Relaxed surfaces of Mn2B (P-1)

Miller indices refer to the conventional cell with roughly a = 4.2 Å, b = 4.2 Å, c = 17.8 Å, alpha = 93.5°, beta = 86.7°, gamma = 90.0°. A slab's termination, or an adsorbate's site, needn't be the most stable one. Unless it was free, the lattice is the bulk crystal's, which may come from another functional.

A (001) slab (10 B and 20 Mn atoms, net moment 15.3 μB), relaxed in r2SCAN:
30
Lattice="4.1702 0 0 -0.0361 4.1466 0 0 0 31.6113" pbc="T T F"
B 1.571 3.656 7.325
Mn 1.589 1.582 7.638
Mn 3.656 3.656 7.564
Mn 3.674 1.582 9.341
Mn 1.571 3.656 9.425
Mn 1.589 1.584 11.12
Mn 3.656 3.658 11.102
Mn 3.675 1.584 12.806
Mn 1.571 3.657 12.774
B 1.59 1.584 13.337
B 3.657 3.657 13.392
B 0.56 0.554 14.388
B 2.619 2.614 14.388
Mn 2.631 0.552 14.998
Mn 0.548 2.616 14.998
Mn 0.546 0.552 16.613
Mn 2.633 2.616 16.613
B 2.645 0.554 17.223
B 0.534 2.614 17.223
B 1.572 3.657 18.219
B 3.675 1.584 18.275
Mn 1.59 1.584 18.806
Mn 3.657 3.658 18.837
Mn 3.675 1.584 20.491
Mn 1.572 3.656 20.51
Mn 3.657 3.659 22.186
Mn 1.59 1.586 22.27
Mn 3.675 1.586 23.973
Mn 1.572 3.659 24.047
B 3.657 3.659 24.287

A (001) slab with H added as an adsorbate (40 B, 1 H and 80 Mn atoms, net moment 60.2 μB), relaxed in r2SCAN with the first 60 atoms held:
121
Lattice="-8.3404 0 0 -4.0979 -8.2932 0 0 0 31.6113" pbc="T T F"
B -6.697 -4.637 6.075
B -2.527 -4.637 6.075
B -6.733 -0.491 6.075
B -2.563 -0.491 6.075
Mn -8.782 -4.637 6.314
Mn -4.612 -4.637 6.314
Mn -4.648 -0.491 6.314
Mn -0.478 -0.491 6.314
Mn -10.849 -6.711 6.388
Mn -6.679 -6.711 6.388
Mn -6.715 -2.564 6.388
Mn -2.545 -2.564 6.388
Mn -8.764 -6.711 8.091
Mn -4.594 -6.711 8.091
Mn -8.8 -2.564 8.091
Mn -4.63 -2.564 8.091
Mn -6.697 -4.638 8.175
Mn -2.527 -4.638 8.175
Mn -6.733 -0.491 8.175
Mn -2.563 -0.491 8.175
Mn -10.849 -6.71 9.87
Mn -6.679 -6.71 9.87
Mn -8.782 -4.635 9.852
Mn -4.612 -4.635 9.852
Mn -6.715 -2.563 9.87
Mn -2.545 -2.563 9.87
Mn -4.648 -0.488 9.852
Mn -0.478 -0.488 9.852
Mn -6.697 -4.636 11.524
Mn -2.527 -4.636 11.524
Mn -6.733 -0.489 11.524
Mn -2.563 -0.489 11.524
Mn -8.764 -6.709 11.556
Mn -4.593 -6.709 11.556
Mn -8.8 -2.562 11.556
Mn -4.63 -2.562 11.556
B -10.849 -6.709 12.087
B -6.679 -6.709 12.087
B -8.782 -4.636 12.142
B -4.612 -4.636 12.142
B -6.715 -2.563 12.087
B -2.545 -2.563 12.087
B -4.648 -0.489 12.142
B -0.478 -0.489 12.142
B -11.878 -7.739 13.138
B -7.708 -7.739 13.138
B -9.819 -5.679 13.138
B -5.649 -5.679 13.138
B -7.744 -3.593 13.138
B -3.574 -3.593 13.138
B -5.685 -1.533 13.138
B -1.515 -1.533 13.138
Mn -9.807 -7.741 13.748
Mn -5.637 -7.741 13.748
Mn -7.72 -5.677 13.748
Mn -3.55 -5.677 13.748
Mn -9.843 -3.595 13.748
Mn -5.673 -3.595 13.748
Mn -7.756 -1.53 13.748
Mn -3.586 -1.53 13.748
Mn -11.892 -7.741 15.364
Mn -7.724 -7.742 15.363
Mn -9.806 -5.677 15.364
Mn -5.633 -5.676 15.363
Mn -7.758 -3.595 15.363
Mn -3.588 -3.595 15.364
Mn -5.671 -1.53 15.363
Mn -1.501 -1.53 15.363
B -9.795 -7.738 15.973
B -5.623 -7.739 15.971
B -7.734 -5.679 15.971
B -3.562 -5.68 15.973
B -9.829 -3.593 15.973
B -5.658 -3.594 15.972
B -7.771 -1.532 15.973
B -3.601 -1.531 15.972
B -8.764 -6.709 17.02
B -4.594 -6.709 17.019
B -6.697 -4.638 16.969
B -2.526 -4.636 16.968
B -8.8 -2.562 17.024
B -4.63 -2.563 17.024
B -6.733 -0.489 16.968
B -2.562 -0.488 16.968
Mn -10.849 -6.709 17.567
Mn -6.679 -6.709 17.551
Mn -8.783 -4.636 17.587
Mn -4.612 -4.636 17.588
Mn -6.714 -2.565 17.556
Mn -2.545 -2.56 17.556
Mn -4.647 -0.489 17.587
Mn -0.476 -0.489 17.587
Mn -8.734 -6.708 19.232
Mn -4.623 -6.711 19.232
Mn -8.8 -2.563 19.245
Mn -4.63 -2.562 19.245
Mn -6.697 -4.631 19.262
Mn -2.527 -4.618 19.254
Mn -6.733 -0.507 19.254
Mn -2.563 -0.494 19.262
Mn -10.849 -6.71 20.909
Mn -8.786 -4.641 20.933
Mn -4.607 -4.643 20.933
Mn -4.652 -0.483 20.935
Mn -0.474 -0.485 20.933
Mn -6.679 -6.71 21.035
Mn -6.716 -2.557 21.033
Mn -2.545 -2.569 21.033
Mn -8.846 -6.708 22.72
Mn -4.516 -6.711 22.72
Mn -8.8 -2.563 22.727
Mn -4.631 -2.563 22.727
Mn -6.696 -4.673 22.795
Mn -2.525 -4.678 22.8
Mn -2.565 -0.453 22.796
Mn -6.736 -0.447 22.801
B -8.781 -4.635 23.023
B -4.61 -4.638 23.024
B -4.651 -0.488 23.024
B -0.481 -0.49 23.025
H -10.844 -6.708 23.149

A (001) slab with H added as an adsorbate (40 B, 1 H and 80 Mn atoms, net moment 61.5 μB), relaxed in r2SCAN with the first 60 atoms held:
121
Lattice="-8.3404 0 0 -4.0979 -8.2932 0 0 0 31.6113" pbc="T T F"
B -6.697 -4.637 6.075
B -2.527 -4.637 6.075
B -6.733 -0.491 6.075
B -2.563 -0.491 6.075
Mn -8.782 -4.637 6.314
Mn -4.612 -4.637 6.314
Mn -4.648 -0.491 6.314
Mn -0.478 -0.491 6.314
Mn -10.849 -6.711 6.388
Mn -6.679 -6.711 6.388
Mn -6.715 -2.564 6.388
Mn -2.545 -2.564 6.388
Mn -8.764 -6.711 8.091
Mn -4.594 -6.711 8.091
Mn -8.8 -2.564 8.091
Mn -4.63 -2.564 8.091
Mn -6.697 -4.638 8.175
Mn -2.527 -4.638 8.175
Mn -6.733 -0.491 8.175
Mn -2.563 -0.491 8.175
Mn -10.849 -6.71 9.87
Mn -6.679 -6.71 9.87
Mn -8.782 -4.635 9.852
Mn -4.612 -4.635 9.852
Mn -6.715 -2.563 9.87
Mn -2.545 -2.563 9.87
Mn -4.648 -0.488 9.852
Mn -0.478 -0.488 9.852
Mn -6.697 -4.636 11.524
Mn -2.527 -4.636 11.524
Mn -6.733 -0.489 11.524
Mn -2.563 -0.489 11.524
Mn -8.764 -6.709 11.556
Mn -4.593 -6.709 11.556
Mn -8.8 -2.562 11.556
Mn -4.63 -2.562 11.556
B -10.849 -6.709 12.087
B -6.679 -6.709 12.087
B -8.782 -4.636 12.142
B -4.612 -4.636 12.142
B -6.715 -2.563 12.087
B -2.545 -2.563 12.087
B -4.648 -0.489 12.142
B -0.478 -0.489 12.142
B -11.878 -7.739 13.138
B -7.708 -7.739 13.138
B -9.819 -5.679 13.138
B -5.649 -5.679 13.138
B -7.744 -3.593 13.138
B -3.574 -3.593 13.138
B -5.685 -1.533 13.138
B -1.515 -1.533 13.138
Mn -9.807 -7.741 13.748
Mn -5.637 -7.741 13.748
Mn -7.72 -5.677 13.748
Mn -3.55 -5.677 13.748
Mn -9.843 -3.595 13.748
Mn -5.673 -3.595 13.748
Mn -7.756 -1.53 13.748
Mn -3.586 -1.53 13.748
Mn -11.893 -7.742 15.364
Mn -7.722 -7.741 15.363
Mn -9.806 -5.677 15.362
Mn -5.633 -5.676 15.365
Mn -7.757 -3.594 15.364
Mn -3.59 -3.596 15.364
Mn -5.671 -1.53 15.365
Mn -1.5 -1.53 15.363
B -9.794 -7.739 15.972
B -5.623 -7.739 15.974
B -7.735 -5.68 15.971
B -3.564 -5.679 15.972
B -9.829 -3.592 15.971
B -5.659 -3.592 15.972
B -7.77 -1.532 15.972
B -3.6 -1.532 15.974
B -8.764 -6.708 17.021
B -4.594 -6.711 17.025
B -6.697 -4.637 16.965
B -2.526 -4.634 16.965
B -8.8 -2.564 17.022
B -4.629 -2.561 17.025
B -6.733 -0.487 16.967
B -2.562 -0.489 16.968
Mn -10.849 -6.706 17.558
Mn -6.679 -6.709 17.557
Mn -8.783 -4.638 17.582
Mn -4.612 -4.634 17.599
Mn -6.713 -2.564 17.561
Mn -2.543 -2.563 17.556
Mn -4.648 -0.483 17.587
Mn -0.477 -0.494 17.59
Mn -8.762 -6.694 19.238
Mn -4.595 -6.721 19.242
Mn -8.805 -2.578 19.239
Mn -4.623 -2.546 19.241
Mn -6.722 -4.635 19.255
Mn -2.501 -4.634 19.256
Mn -6.731 -0.487 19.256
Mn -2.565 -0.489 19.256
Mn -4.61 -4.632 20.895
Mn -4.647 -0.479 20.928
Mn -0.477 -0.498 20.922
Mn -10.848 -6.708 21.018
Mn -6.678 -6.709 21.015
Mn -8.785 -4.681 20.991
Mn -6.722 -2.566 21.009
Mn -2.535 -2.563 21.013
Mn -8.756 -6.745 22.747
Mn -4.591 -6.707 22.691
Mn -8.798 -2.555 22.712
Mn -4.628 -2.564 22.69
Mn -6.667 -4.598 22.758
Mn -2.557 -4.592 22.762
Mn -6.733 -0.5 22.783
Mn -2.558 -0.504 22.78
B -4.613 -4.633 23.017
B -4.644 -0.51 23.042
B -0.475 -0.483 23.029
B -8.78 -4.646 23.175
H -8.838 -5.337 24.206

A (001) slab with Cl added as an adsorbate (40 B, 1 Cl and 80 Mn atoms, net moment 60 μB), relaxed in r2SCAN with the first 60 atoms held:
121
Lattice="-8.3404 0 0 -4.0979 -8.2932 0 0 0 31.6113" pbc="T T F"
B -6.697 -4.637 6.075
B -2.527 -4.637 6.075
B -6.733 -0.491 6.075
B -2.563 -0.491 6.075
Mn -8.782 -4.637 6.314
Mn -4.612 -4.637 6.314
Mn -4.648 -0.491 6.314
Mn -0.478 -0.491 6.314
Mn -10.849 -6.711 6.388
Mn -6.679 -6.711 6.388
Mn -6.715 -2.564 6.388
Mn -2.545 -2.564 6.388
Mn -8.764 -6.711 8.091
Mn -4.594 -6.711 8.091
Mn -8.8 -2.564 8.091
Mn -4.63 -2.564 8.091
Mn -6.697 -4.638 8.175
Mn -2.527 -4.638 8.175
Mn -6.733 -0.491 8.175
Mn -2.563 -0.491 8.175
Mn -10.849 -6.71 9.87
Mn -6.679 -6.71 9.87
Mn -8.782 -4.635 9.852
Mn -4.612 -4.635 9.852
Mn -6.715 -2.563 9.87
Mn -2.545 -2.563 9.87
Mn -4.648 -0.488 9.852
Mn -0.478 -0.488 9.852
Mn -6.697 -4.636 11.524
Mn -2.527 -4.636 11.524
Mn -6.733 -0.489 11.524
Mn -2.563 -0.489 11.524
Mn -8.764 -6.709 11.556
Mn -4.593 -6.709 11.556
Mn -8.8 -2.562 11.556
Mn -4.63 -2.562 11.556
B -10.849 -6.709 12.087
B -6.679 -6.709 12.087
B -8.782 -4.636 12.142
B -4.612 -4.636 12.142
B -6.715 -2.563 12.087
B -2.545 -2.563 12.087
B -4.648 -0.489 12.142
B -0.478 -0.489 12.142
B -11.878 -7.739 13.138
B -7.708 -7.739 13.138
B -9.819 -5.679 13.138
B -5.649 -5.679 13.138
B -7.744 -3.593 13.138
B -3.574 -3.593 13.138
B -5.685 -1.533 13.138
B -1.515 -1.533 13.138
Mn -9.807 -7.741 13.748
Mn -5.637 -7.741 13.748
Mn -7.72 -5.677 13.748
Mn -3.55 -5.677 13.748
Mn -9.843 -3.595 13.748
Mn -5.673 -3.595 13.748
Mn -7.756 -1.53 13.748
Mn -3.586 -1.53 13.748
Mn -11.894 -7.743 15.362
Mn -7.723 -7.742 15.363
Mn -9.803 -5.676 15.362
Mn -5.634 -5.677 15.363
Mn -7.759 -3.595 15.364
Mn -3.588 -3.595 15.364
Mn -5.672 -1.53 15.364
Mn -1.5 -1.531 15.364
B -9.795 -7.739 15.972
B -5.624 -7.739 15.969
B -7.733 -5.68 15.969
B -3.563 -5.68 15.972
B -9.829 -3.594 15.973
B -5.658 -3.593 15.972
B -7.77 -1.531 15.973
B -3.601 -1.533 15.972
B -8.764 -6.71 17.017
B -4.593 -6.709 17.017
B -6.696 -4.637 16.963
B -2.527 -4.639 16.972
B -8.8 -2.563 17.027
B -4.63 -2.563 17.026
B -6.733 -0.486 16.972
B -2.563 -0.489 16.963
Mn -10.849 -6.709 17.55
Mn -6.679 -6.71 17.56
Mn -8.783 -4.637 17.589
Mn -4.611 -4.635 17.586
Mn -6.715 -2.561 17.559
Mn -2.544 -2.565 17.558
Mn -4.648 -0.491 17.586
Mn -0.477 -0.489 17.589
Mn -8.789 -6.714 19.227
Mn -4.568 -6.705 19.227
Mn -6.695 -4.627 19.242
Mn -2.565 -0.499 19.242
Mn -2.526 -4.632 19.279
Mn -8.8 -2.564 19.254
Mn -4.629 -2.563 19.251
Mn -6.733 -0.495 19.279
Mn -6.679 -6.71 20.941
Mn -8.746 -4.696 20.94
Mn -4.645 -4.691 20.94
Mn -4.614 -0.437 20.94
Mn -0.514 -0.433 20.938
Mn -6.711 -2.603 21.022
Mn -2.549 -2.525 21.022
Mn -10.849 -6.71 21.055
Mn -8.8 -2.564 22.658
Mn -4.63 -2.564 22.665
Mn -2.526 -4.611 22.757
Mn -6.735 -0.517 22.756
Mn -8.767 -6.711 22.854
Mn -4.59 -6.71 22.853
Mn -6.696 -4.619 22.886
Mn -2.564 -0.509 22.886
B -8.814 -4.596 22.997
B -4.578 -4.595 22.998
B -4.683 -0.534 22.996
B -0.447 -0.532 22.996
Cl -6.681 -6.712 24.418

A (001) slab (40 B and 80 Mn atoms, net moment 60.9 μB), relaxed in r2SCAN with the first 60 atoms held:
120
Lattice="-8.3404 0 0 -4.0979 -8.2932 0 0 0 31.6113" pbc="T T F"
B -6.697 -4.637 6.075
B -2.527 -4.637 6.075
B -6.733 -0.491 6.075
B -2.563 -0.491 6.075
Mn -8.782 -4.637 6.314
Mn -4.612 -4.637 6.314
Mn -4.648 -0.491 6.314
Mn -0.478 -0.491 6.314
Mn -10.849 -6.711 6.388
Mn -6.679 -6.711 6.388
Mn -6.715 -2.564 6.388
Mn -2.545 -2.564 6.388
Mn -8.764 -6.711 8.091
Mn -4.594 -6.711 8.091
Mn -8.8 -2.564 8.091
Mn -4.63 -2.564 8.091
Mn -6.697 -4.638 8.175
Mn -2.527 -4.638 8.175
Mn -6.733 -0.491 8.175
Mn -2.563 -0.491 8.175
Mn -10.849 -6.71 9.87
Mn -6.679 -6.71 9.87
Mn -8.782 -4.635 9.852
Mn -4.612 -4.635 9.852
Mn -6.715 -2.563 9.87
Mn -2.545 -2.563 9.87
Mn -4.648 -0.488 9.852
Mn -0.478 -0.488 9.852
Mn -6.697 -4.636 11.524
Mn -2.527 -4.636 11.524
Mn -6.733 -0.489 11.524
Mn -2.563 -0.489 11.524
Mn -8.764 -6.709 11.556
Mn -4.593 -6.709 11.556
Mn -8.8 -2.562 11.556
Mn -4.63 -2.562 11.556
B -10.849 -6.709 12.087
B -6.679 -6.709 12.087
B -8.782 -4.636 12.142
B -4.612 -4.636 12.142
B -6.715 -2.563 12.087
B -2.545 -2.563 12.087
B -4.648 -0.489 12.142
B -0.478 -0.489 12.142
B -11.878 -7.739 13.138
B -7.708 -7.739 13.138
B -9.819 -5.679 13.138
B -5.649 -5.679 13.138
B -7.744 -3.593 13.138
B -3.574 -3.593 13.138
B -5.685 -1.533 13.138
B -1.515 -1.533 13.138
Mn -9.807 -7.741 13.748
Mn -5.637 -7.741 13.748
Mn -7.72 -5.677 13.748
Mn -3.55 -5.677 13.748
Mn -9.843 -3.595 13.748
Mn -5.673 -3.595 13.748
Mn -7.756 -1.53 13.748
Mn -3.586 -1.53 13.748
Mn -11.893 -7.742 15.364
Mn -7.722 -7.741 15.364
Mn -9.805 -5.676 15.364
Mn -5.635 -5.677 15.364
Mn -7.759 -3.596 15.364
Mn -3.588 -3.596 15.363
Mn -5.671 -1.53 15.363
Mn -1.5 -1.529 15.364
B -9.794 -7.738 15.974
B -5.624 -7.739 15.972
B -7.734 -5.679 15.971
B -3.564 -5.68 15.973
B -9.83 -3.593 15.973
B -5.659 -3.592 15.973
B -7.77 -1.532 15.972
B -3.6 -1.532 15.972
B -8.764 -6.71 17.024
B -4.593 -6.708 17.024
B -6.696 -4.635 16.968
B -2.528 -4.637 16.969
B -8.8 -2.562 17.023
B -4.63 -2.562 17.023
B -6.732 -0.488 16.969
B -2.563 -0.49 16.968
Mn -10.849 -6.709 17.556
Mn -6.679 -6.709 17.559
Mn -8.782 -4.638 17.59
Mn -4.612 -4.635 17.587
Mn -6.715 -2.561 17.556
Mn -2.545 -2.564 17.556
Mn -4.647 -0.49 17.587
Mn -0.478 -0.487 17.59
Mn -8.764 -6.712 19.245
Mn -4.592 -6.704 19.245
Mn -8.799 -2.562 19.246
Mn -4.629 -2.561 19.243
Mn -6.696 -4.63 19.26
Mn -2.527 -4.635 19.263
Mn -6.731 -0.489 19.263
Mn -2.563 -0.494 19.26
Mn -8.783 -4.636 20.939
Mn -4.61 -4.634 20.941
Mn -4.649 -0.49 20.941
Mn -0.476 -0.488 20.939
Mn -10.849 -6.709 21.022
Mn -6.678 -6.709 21.019
Mn -6.713 -2.562 21.023
Mn -2.546 -2.562 21.023
Mn -8.76 -6.709 22.723
Mn -4.598 -6.708 22.723
Mn -8.8 -2.562 22.729
Mn -4.63 -2.562 22.733
Mn -6.696 -4.635 22.794
Mn -2.526 -4.639 22.802
Mn -6.733 -0.486 22.802
Mn -2.563 -0.489 22.795
B -8.78 -4.637 23.039
B -4.613 -4.637 23.041
B -4.646 -0.487 23.041
B -0.479 -0.487 23.039
